Relaxed structures from a DFT study of the gas-phase ligand exchange TiI4 + TiCl4 → TiClI3 + TiCl3I

They can include metastable forms and fragments. Learned potentials proposed many of the starting structures.

An intermediate (4 Cl, 4 I and 2 Ti atoms, singlet), relaxed in ωB97X-D3(BJ):
10
pbc="F F F"
Ti 1.725 -0.535 0.499
I 3.293 0.667 2.058
I -0.707 -1.757 0.354
I 2.608 -2.877 0.911
I 2.461 -0.071 -1.821
Ti -1.865 0.569 -0.363
Cl 0.179 1.29 0.783
Cl -2.908 2.095 0.773
Cl -3.583 -0.667 -0.912
Cl -1.203 1.286 -2.28
